Relaxed structures from a DFT study of RhCl(PF3)2 adsorbed on Rh(111) precovered with 5.7 NH per nm²

They can include metastable forms and reference structures, such as a clean host or a free molecule. Learned potentials proposed many of the starting structures, and made any amorphous part.

A slab (ClF6H9N9P2Rh101), relaxed in rev-vdW-DF2 with the first 50 atoms held:
128
Lattice="13.4753 0 0 -6.7377 11.67 0 0 0 25" pbc="T T F"
Rh 0 1.556 6
Rh 2.695 1.556 6
Rh 5.39 1.556 6
Rh 8.085 1.556 6
Rh 10.78 1.556 6
Rh -1.347 3.89 6
Rh 1.348 3.89 6
Rh 4.043 3.89 6
Rh 6.738 3.89 6
Rh 9.433 3.89 6
Rh -2.695 6.224 6
Rh 0 6.224 6
Rh 2.695 6.224 6
Rh 5.39 6.224 6
Rh 8.085 6.224 6
Rh -4.043 8.558 6
Rh -1.347 8.558 6
Rh 1.348 8.558 6
Rh 4.043 8.558 6
Rh 6.738 8.558 6
Rh -5.39 10.892 6
Rh -2.695 10.892 6
Rh 0 10.892 6
Rh 2.695 10.892 6
Rh 5.39 10.892 6
Rh 1.348 0.778 8.2
Rh 4.043 0.778 8.2
Rh 6.738 0.778 8.2
Rh 9.433 0.778 8.2
Rh 12.128 0.778 8.2
Rh 0 3.112 8.2
Rh 2.695 3.112 8.2
Rh 5.39 3.112 8.2
Rh 8.085 3.112 8.2
Rh 10.78 3.112 8.2
Rh -1.347 5.446 8.2
Rh 1.348 5.446 8.2
Rh 4.043 5.446 8.2
Rh 6.738 5.446 8.2
Rh 9.433 5.446 8.2
Rh -2.695 7.78 8.2
Rh 0 7.78 8.2
Rh 2.695 7.78 8.2
Rh 5.39 7.78 8.2
Rh 8.085 7.78 8.2
Rh -4.043 10.114 8.2
Rh -1.347 10.114 8.2
Rh 1.348 10.114 8.2
Rh 4.043 10.114 8.2
Rh 6.738 10.114 8.2
Rh 13.471 0.005 10.323
Rh 9.427 2.338 10.342
Rh 0 4.659 10.342
Rh 1.344 6.987 10.348
Rh -2.701 9.341 10.348
Rh 2.687 0.003 10.413
Rh 10.785 0.011 10.37
Rh 1.352 2.326 10.408
Rh 4.042 2.337 10.367
Rh 6.735 2.342 10.384
Rh 12.127 2.331 10.39
Rh -2.692 4.664 10.377
Rh 2.697 4.668 10.376
Rh 5.387 4.67 10.364
Rh 8.072 4.657 10.383
Rh -4.047 7.008 10.354
Rh -1.358 6.999 10.38
Rh 4.047 7.002 10.383
Rh 6.741 7.005 10.378
Rh -0.01 9.34 10.382
Rh 2.694 9.336 10.365
Rh 5.39 9.333 10.377
Rh -5.392 9.351 10.391
Rh -1.334 11.665 10.37
Rh 1.347 11.669 10.386
Rh 2.655 6.268 12.493
Rh 1.321 8.521 12.54
Rh 2.714 10.86 12.529
Rh -0.04 1.53 12.601
Rh 5.434 1.498 12.598
Rh 8.047 1.539 12.591
Rh 10.751 1.569 12.583
Rh -1.319 3.881 12.581
Rh 6.68 3.874 12.56
Rh -2.715 6.214 12.594
Rh 8.132 6.232 12.605
Rh -0.02 6.268 12.599
Rh -1.335 8.532 12.584
Rh 6.755 8.528 12.596
Rh -4.092 8.586 12.616
Rh -5.449 10.887 12.592
Rh 0.064 10.877 12.633
Rh 5.341 10.912 12.607
Rh 1.307 3.911 12.691
Rh 4.026 3.945 12.715
Rh 9.414 3.888 12.738
Rh 5.397 6.233 12.719
Rh -2.701 10.858 12.669
Rh 2.722 1.567 12.764
Rh 3.997 8.592 12.751
N 9.399 2.23 13.846
N -2.683 9.236 13.831
N 6.693 11.654 13.827
N 4.15 0.735 13.878
N 2.651 3.19 13.915
N 5.463 4.637 13.9
N -0.083 4.749 13.851
N 9.442 5.51 13.886
N 5.423 7.84 13.879
Rh 2.371 9.458 14.72
H 4.233 0.722 14.904
H 9.412 2.13 14.868
H 2.645 3.232 14.942
H 5.491 4.62 14.927
H -0.122 4.796 14.877
H 9.446 5.573 14.911
H 5.448 7.888 14.905
H -2.632 9.226 14.858
H 6.675 11.643 14.854
Cl 0.26 10.796 15.012
F 2.65 6.263 15.558
P 1.954 7.671 15.886
F 10.758 0.41 15.974
F 0.477 7.099 16.074
P 3.722 10.511 16.06
F 5.253 10.053 16.185
F 2.337 7.656 17.434
F 3.422 10.495 17.622

A slab (ClF6H9N9P2Rh101), relaxed in rev-vdW-DF2 with the first 50 atoms held:
128
Lattice="13.4753 0 0 -6.7377 11.67 0 0 0 25" pbc="T T F"
Rh 0 1.556 6
Rh 2.695 1.556 6
Rh 5.39 1.556 6
Rh 8.085 1.556 6
Rh 10.78 1.556 6
Rh -1.347 3.89 6
Rh 1.348 3.89 6
Rh 4.043 3.89 6
Rh 6.738 3.89 6
Rh 9.433 3.89 6
Rh -2.695 6.224 6
Rh 0 6.224 6
Rh 2.695 6.224 6
Rh 5.39 6.224 6
Rh 8.085 6.224 6
Rh -4.043 8.558 6
Rh -1.347 8.558 6
Rh 1.348 8.558 6
Rh 4.043 8.558 6
Rh 6.738 8.558 6
Rh -5.39 10.892 6
Rh -2.695 10.892 6
Rh 0 10.892 6
Rh 2.695 10.892 6
Rh 5.39 10.892 6
Rh 1.348 0.778 8.2
Rh 4.043 0.778 8.2
Rh 6.738 0.778 8.2
Rh 9.433 0.778 8.2
Rh 12.128 0.778 8.2
Rh 0 3.112 8.2
Rh 2.695 3.112 8.2
Rh 5.39 3.112 8.2
Rh 8.085 3.112 8.2
Rh 10.78 3.112 8.2
Rh -1.347 5.446 8.2
Rh 1.348 5.446 8.2
Rh 4.043 5.446 8.2
Rh 6.738 5.446 8.2
Rh 9.433 5.446 8.2
Rh -2.695 7.78 8.2
Rh 0 7.78 8.2
Rh 2.695 7.78 8.2
Rh 5.39 7.78 8.2
Rh 8.085 7.78 8.2
Rh -4.043 10.114 8.2
Rh -1.347 10.114 8.2
Rh 1.348 10.114 8.2
Rh 4.043 10.114 8.2
Rh 6.738 10.114 8.2
Rh 13.47 0.005 10.321
Rh 9.43 2.348 10.347
Rh 0.001 4.663 10.341
Rh 1.345 6.987 10.348
Rh -2.701 9.339 10.329
Rh 2.686 0 10.398
Rh 8.086 0.009 10.405
Rh 10.785 0.011 10.368
Rh -1.346 2.334 10.38
Rh 1.35 2.331 10.378
Rh 4.048 2.334 10.366
Rh 6.736 2.338 10.355
Rh -2.689 4.669 10.38
Rh 2.695 4.67 10.375
Rh 5.387 4.669 10.382
Rh 8.068 4.657 10.403
Rh -4.045 7.01 10.356
Rh -1.359 7 10.381
Rh 4.046 7.004 10.376
Rh 6.743 7.001 10.379
Rh -0.009 9.341 10.378
Rh 2.695 9.339 10.363
Rh 5.392 9.335 10.374
Rh -5.393 9.354 10.393
Rh -1.33 11.651 10.384
Rh 2.658 6.273 12.493
Rh 1.325 8.527 12.535
Rh 2.72 10.859 12.536
Rh -0.03 1.538 12.596
Rh 5.376 1.493 12.578
Rh 2.721 1.555 12.609
Rh 10.793 1.562 12.553
Rh -1.298 3.886 12.581
Rh -2.705 6.235 12.593
Rh 8.135 6.239 12.614
Rh -0.014 6.275 12.603
Rh -1.341 8.545 12.591
Rh 6.765 8.542 12.588
Rh -4.086 8.597 12.626
Rh -5.411 10.904 12.592
Rh -2.711 10.933 12.602
Rh 0.03 10.869 12.629
Rh 5.361 10.909 12.609
Rh 8.119 1.523 12.67
Rh 1.329 3.896 12.721
Rh 3.993 3.919 12.707
Rh 9.45 3.911 12.74
Rh 5.387 6.268 12.676
Rh 3.996 8.602 12.749
Rh 6.679 3.88 12.755
N 6.678 2.197 13.835
N -2.685 9.357 13.788
N 6.721 11.661 13.82
N 9.545 2.271 13.857
N 2.668 3.039 13.904
N -0.067 4.757 13.855
N 5.321 4.751 13.908
N 9.46 5.537 13.89
N 5.431 7.858 13.87
Rh 2.364 9.453 14.722
H -2.629 9.384 14.815
H 6.707 11.649 14.847
H 6.663 2.093 14.86
H 9.571 2.189 14.882
H 2.66 3.03 14.931
H -0.116 4.809 14.881
H 5.287 4.767 14.936
H 9.467 5.604 14.914
H 5.452 7.89 14.896
Cl 0.214 10.729 15.011
F 2.711 6.271 15.57
P 1.977 7.661 15.895
F 10.735 0.416 15.981
F 0.513 7.053 16.073
P 3.713 10.513 16.059
F 5.249 10.069 16.174
F 2.352 7.656 17.444
F 3.421 10.487 17.623

A slab (ClF6H9N9P2Rh101), relaxed in rev-vdW-DF2 with the first 50 atoms held:
128
Lattice="13.4753 0 0 -6.7377 11.67 0 0 0 25" pbc="T T F"
Rh 0 1.556 6
Rh 2.695 1.556 6
Rh 5.39 1.556 6
Rh 8.085 1.556 6
Rh 10.78 1.556 6
Rh -1.347 3.89 6
Rh 1.348 3.89 6
Rh 4.043 3.89 6
Rh 6.738 3.89 6
Rh 9.433 3.89 6
Rh -2.695 6.224 6
Rh 0 6.224 6
Rh 2.695 6.224 6
Rh 5.39 6.224 6
Rh 8.085 6.224 6
Rh -4.043 8.558 6
Rh -1.347 8.558 6
Rh 1.348 8.558 6
Rh 4.043 8.558 6
Rh 6.738 8.558 6
Rh -5.39 10.892 6
Rh -2.695 10.892 6
Rh 0 10.892 6
Rh 2.695 10.892 6
Rh 5.39 10.892 6
Rh 1.348 0.778 8.2
Rh 4.043 0.778 8.2
Rh 6.738 0.778 8.2
Rh 9.433 0.778 8.2
Rh 12.128 0.778 8.2
Rh 0 3.112 8.2
Rh 2.695 3.112 8.2
Rh 5.39 3.112 8.2
Rh 8.085 3.112 8.2
Rh 10.78 3.112 8.2
Rh -1.347 5.446 8.2
Rh 1.348 5.446 8.2
Rh 4.043 5.446 8.2
Rh 6.738 5.446 8.2
Rh 9.433 5.446 8.2
Rh -2.695 7.78 8.2
Rh 0 7.78 8.2
Rh 2.695 7.78 8.2
Rh 5.39 7.78 8.2
Rh 8.085 7.78 8.2
Rh -4.043 10.114 8.2
Rh -1.347 10.114 8.2
Rh 1.348 10.114 8.2
Rh 4.043 10.114 8.2
Rh 6.738 10.114 8.2
Rh 4.043 2.331 10.335
Rh 9.426 2.34 10.347
Rh -2.696 9.333 10.345
Rh 2.691 -0.001 10.382
Rh 8.076 0.002 10.388
Rh 10.784 0.006 10.368
Rh 13.472 0.004 10.364
Rh 1.35 2.329 10.382
Rh 6.73 2.339 10.38
Rh 12.117 2.33 10.373
Rh -2.695 4.669 10.405
Rh -0.004 4.67 10.351
Rh 2.71 4.659 10.402
Rh 5.391 4.668 10.358
Rh 8.082 4.665 10.37
Rh -4.041 7.005 10.368
Rh -1.357 7.001 10.35
Rh 1.349 6.995 10.351
Rh 4.042 7.001 10.384
Rh 6.739 6.998 10.378
Rh -0.002 9.339 10.382
Rh 2.695 9.342 10.35
Rh 5.385 9.341 10.377
Rh 8.075 9.338 10.379
Rh -1.339 11.66 10.397
Rh 2.718 1.569 12.55
Rh 2.62 6.205 12.528
Rh 1.382 8.553 12.513
Rh 2.704 10.866 12.525
Rh 5.409 1.506 12.608
Rh 8.032 1.532 12.601
Rh 10.712 1.546 12.575
Rh -1.308 3.864 12.574
Rh 1.332 3.935 12.623
Rh 6.703 3.897 12.567
Rh 8.145 6.242 12.579
Rh 0.029 6.253 12.607
Rh 6.713 8.512 12.577
Rh -4.09 8.601 12.589
Rh -1.324 8.569 12.585
Rh -2.681 10.844 12.597
Rh -0.016 10.887 12.644
Rh 5.364 10.928 12.584
Rh -0.008 1.566 12.723
Rh 9.421 3.893 12.728
Rh -2.683 6.241 12.725
Rh 5.372 6.244 12.707
Rh -5.405 10.898 12.737
Rh 3.997 3.896 12.764
Rh 3.992 8.594 12.757
N 4.032 2.199 13.841
N 9.382 2.242 13.842
N -1.254 7.063 13.84
N 0.005 3.19 13.883
N 5.456 4.667 13.874
N 9.387 5.488 13.908
N 5.407 7.838 13.884
N -3.985 10.094 13.875
N 6.642 11.637 13.891
Rh 2.381 9.489 14.728
H 4.047 2.134 14.867
H 9.403 2.137 14.864
H -0.011 3.25 14.908
H 5.486 4.626 14.901
H 9.339 5.515 14.934
H -1.148 7.118 14.861
H 5.444 7.884 14.909
H -3.913 10.047 14.899
H 6.589 11.613 14.917
Cl 0.195 10.707 15.008
F 2.858 6.351 15.648
F 10.812 0.469 15.906
P 2.091 7.717 15.955
P 3.711 10.585 16.048
F 0.65 7.065 16.206
F 5.226 10.082 16.232
F 2.508 7.774 17.493
F 3.377 10.653 17.602

A slab (ClF6H9N9P2Rh101), relaxed in rev-vdW-DF2 with the first 50 atoms held:
128
Lattice="13.4753 0 0 -6.7377 11.67 0 0 0 25" pbc="T T F"
Rh 0 1.556 6
Rh 2.695 1.556 6
Rh 5.39 1.556 6
Rh 8.085 1.556 6
Rh 10.78 1.556 6
Rh -1.347 3.89 6
Rh 1.348 3.89 6
Rh 4.043 3.89 6
Rh 6.738 3.89 6
Rh 9.433 3.89 6
Rh -2.695 6.224 6
Rh 0 6.224 6
Rh 2.695 6.224 6
Rh 5.39 6.224 6
Rh 8.085 6.224 6
Rh -4.043 8.558 6
Rh -1.347 8.558 6
Rh 1.348 8.558 6
Rh 4.043 8.558 6
Rh 6.738 8.558 6
Rh -5.39 10.892 6
Rh -2.695 10.892 6
Rh 0 10.892 6
Rh 2.695 10.892 6
Rh 5.39 10.892 6
Rh 1.348 0.778 8.2
Rh 4.043 0.778 8.2
Rh 6.738 0.778 8.2
Rh 9.433 0.778 8.2
Rh 12.128 0.778 8.2
Rh 0 3.112 8.2
Rh 2.695 3.112 8.2
Rh 5.39 3.112 8.2
Rh 8.085 3.112 8.2
Rh 10.78 3.112 8.2
Rh -1.347 5.446 8.2
Rh 1.348 5.446 8.2
Rh 4.043 5.446 8.2
Rh 6.738 5.446 8.2
Rh 9.433 5.446 8.2
Rh -2.695 7.78 8.2
Rh 0 7.78 8.2
Rh 2.695 7.78 8.2
Rh 5.39 7.78 8.2
Rh 8.085 7.78 8.2
Rh -4.043 10.114 8.2
Rh -1.347 10.114 8.2
Rh 1.348 10.114 8.2
Rh 4.043 10.114 8.2
Rh 6.738 10.114 8.2
Rh -0.008 0.012 10.348
Rh 5.398 4.668 10.345
Rh 10.776 4.669 10.339
Rh -2.696 9.34 10.323
Rh 2.681 0.002 10.358
Rh 8.079 0.002 10.355
Rh 10.777 0.001 10.373
Rh 4.043 2.337 10.371
Rh 6.722 2.324 10.39
Rh 9.432 2.346 10.38
Rh 12.114 2.337 10.352
Rh 1.341 2.357 10.37
Rh -0.002 4.657 10.422
Rh 2.703 4.672 10.402
Rh 8.079 4.681 10.382
Rh -4.039 7.003 10.372
Rh -1.339 7.016 10.404
Rh 1.34 6.998 10.36
Rh 4.059 6.99 10.374
Rh 6.74 7.009 10.354
Rh 0.003 9.341 10.361
Rh 2.692 9.341 10.379
Rh 5.383 9.329 10.375
Rh 8.082 9.337 10.373
Rh -1.353 11.667 10.386
Rh 2.658 1.515 12.499
Rh -0.024 6.219 12.522
Rh 5.39 1.51 12.625
Rh 0.004 1.594 12.563
Rh 8.065 1.567 12.622
Rh 6.771 3.838 12.582
Rh 4.013 3.854 12.608
Rh 9.384 3.932 12.629
Rh 2.697 6.244 12.6
Rh -2.705 6.251 12.579
Rh 8.092 6.26 12.564
Rh -4.027 8.564 12.557
Rh 3.991 8.565 12.601
Rh -2.756 10.936 12.578
Rh -0.014 10.907 12.583
Rh 2.721 10.937 12.585
Rh 5.392 10.852 12.578
Rh -5.423 10.951 12.601
Rh 10.771 1.535 12.727
Rh -1.367 3.909 12.745
Rh 5.401 6.215 12.728
Rh 1.349 8.562 12.72
Rh 6.729 8.594 12.715
Rh 1.366 3.934 12.833
Rh -1.371 8.563 12.768
N 5.403 4.543 13.804
N -2.833 9.426 13.84
N 9.345 0.758 13.881
N -1.268 2.271 13.867
N 10.681 4.776 13.854
N 6.832 7.005 13.869
N 2.73 7.745 13.882
N 0.031 9.436 13.875
N 6.735 10.216 13.871
Rh 2.935 2.674 14.756
H 5.436 4.458 14.83
H 9.305 0.721 14.907
H -1.194 2.259 14.892
H 10.657 4.799 14.881
H 6.878 6.95 14.894
H 2.763 7.697 14.908
H -2.891 9.51 14.864
H 0.017 9.506 14.901
H 6.726 10.296 14.895
Cl 5.133 1.631 15.029
P 1.336 4.452 14.991
F 0.447 5.849 15.073
F 0.44 0.917 16.037
F 2.424 5.129 15.989
P 1.991 1.29 16.116
F 0.34 3.788 16.076
F -4.222 11.456 16.128
F 2.035 1.514 17.69

A slab (ClF6H9N9P2Rh101), relaxed in rev-vdW-DF2 with the first 50 atoms held:
128
Lattice="13.4753 0 0 -6.7377 11.67 0 0 0 25" pbc="T T F"
Rh 0 1.556 6
Rh 2.695 1.556 6
Rh 5.39 1.556 6
Rh 8.085 1.556 6
Rh 10.78 1.556 6
Rh -1.347 3.89 6
Rh 1.348 3.89 6
Rh 4.043 3.89 6
Rh 6.738 3.89 6
Rh 9.433 3.89 6
Rh -2.695 6.224 6
Rh 0 6.224 6
Rh 2.695 6.224 6
Rh 5.39 6.224 6
Rh 8.085 6.224 6
Rh -4.043 8.558 6
Rh -1.347 8.558 6
Rh 1.348 8.558 6
Rh 4.043 8.558 6
Rh 6.738 8.558 6
Rh -5.39 10.892 6
Rh -2.695 10.892 6
Rh 0 10.892 6
Rh 2.695 10.892 6
Rh 5.39 10.892 6
Rh 1.348 0.778 8.2
Rh 4.043 0.778 8.2
Rh 6.738 0.778 8.2
Rh 9.433 0.778 8.2
Rh 12.128 0.778 8.2
Rh 0 3.112 8.2
Rh 2.695 3.112 8.2
Rh 5.39 3.112 8.2
Rh 8.085 3.112 8.2
Rh 10.78 3.112 8.2
Rh -1.347 5.446 8.2
Rh 1.348 5.446 8.2
Rh 4.043 5.446 8.2
Rh 6.738 5.446 8.2
Rh 9.433 5.446 8.2
Rh -2.695 7.78 8.2
Rh 0 7.78 8.2
Rh 2.695 7.78 8.2
Rh 5.39 7.78 8.2
Rh 8.085 7.78 8.2
Rh -4.043 10.114 8.2
Rh -1.347 10.114 8.2
Rh 1.348 10.114 8.2
Rh 4.043 10.114 8.2
Rh 6.738 10.114 8.2
Rh 1.353 2.329 10.345
Rh -6.732 11.668 10.338
Rh 5.381 0.004 10.371
Rh 8.087 0.001 10.382
Rh 10.783 0 10.357
Rh 4.05 2.334 10.362
Rh 6.738 2.332 10.35
Rh 9.427 2.336 10.353
Rh 12.116 2.335 10.371
Rh -2.696 4.673 10.352
Rh 0.001 4.671 10.382
Rh 2.694 4.679 10.36
Rh 5.388 4.659 10.376
Rh 8.082 4.665 10.365
Rh -4.046 7.009 10.359
Rh -1.345 7.011 10.383
Rh 1.343 7.005 10.351
Rh 4.039 7.002 10.36
Rh 6.738 7.007 10.376
Rh -2.715 9.334 10.38
Rh 0.009 9.334 10.352
Rh 2.693 9.333 10.383
Rh 5.395 9.338 10.37
Rh 8.073 9.334 10.433
Rh -4.065 11.663 10.413
Rh -0.039 1.651 12.541
Rh 9.426 3.906 12.495
Rh 2.76 1.574 12.612
Rh 5.416 1.588 12.605
Rh 10.753 1.609 12.607
Rh 1.373 3.85 12.602
Rh -1.344 3.878 12.607
Rh 4.03 3.958 12.619
Rh 6.731 3.952 12.601
Rh 2.692 6.249 12.594
Rh 5.386 6.213 12.597
Rh 8.083 6.194 12.585
Rh -1.346 8.621 12.575
Rh 1.392 8.592 12.605
Rh 4.066 8.625 12.602
Rh 0.001 10.86 12.587
Rh 2.702 10.886 12.62
Rh 5.388 10.928 12.574
Rh 8.078 1.563 12.73
Rh -2.653 6.225 12.655
Rh 0.022 6.237 12.713
Rh -4.069 8.586 12.704
Rh -5.364 10.923 12.745
Rh -2.702 10.937 12.652
Rh 6.745 8.567 12.83
N -0.076 0.158 13.755
N 9.405 6.936 13.798
N -1.33 10.132 13.836
N 9.495 0.756 13.87
N 6.678 2.428 13.854
N 2.723 3.12 13.85
N -1.341 5.381 13.887
N 1.433 7.073 13.854
N 5.283 7.718 13.854
H 13.316 0.267 14.771
H 9.344 6.922 14.845
H 9.544 0.735 14.896
H 6.607 2.45 14.879
H 2.696 3.106 14.877
H -1.376 5.382 14.914
H 1.511 7.107 14.879
H 5.199 7.612 14.87
H -1.298 10.111 14.861
Rh -5.247 9.512 14.962
F -2.659 11.633 15.843
P -4.133 11.06 16.049
F 1.881 0.813 16.111
F 5.264 10.627 16.057
P 6.505 9.654 16.318
Cl 8.842 7.737 16.616
F 5.647 8.361 16.666
F -3.991 10.854 17.61
F 6.758 10.098 17.812
